Relaxed structures: Au3In with Ni on 7 of 18 Au sites and Bi on 1 of 6 In sites

The cell and atoms relaxed within their starting symmetry. The learned potential PET-MAD chose the sites of any additives.

The crystal (Au11BiIn5Ni7), relaxed in r2SCAN:
24
Lattice="6.7232 0.0891 -0.1601 3.1614 6.7325 -0.0576 0.3859 1.4571 8.771" pbc="T T T"
Ni 4.156 5.152 0.104
Au 2.307 3.166 0.333
Bi 6.038 3.31 0.469
Au 3.976 0.967 1.114
Au 1.117 0.571 1.66
In 8.823 5.602 1.723
Ni 6.127 5.4 2.164
Au 4.054 3.521 2.616
Au 7.778 3.181 2.998
Au 5.792 1.238 3.542
In 2.956 1.056 3.841
Au 4.181 5.823 4.152
Au 7.72 5.585 4.475
In 5.819 3.567 5.132
Au 2.923 3.447 5.39
Ni 0.94 1.532 5.601
Ni 4.594 1.32 6.002
Au 5.802 6.219 6.507
In 2.892 6.082 6.718
Ni 7.671 4.264 6.914
Ni 4.617 3.929 7.444
In 2.575 2.027 7.749
Au 6.421 1.991 7.815
Ni 7.646 6.929 8.291
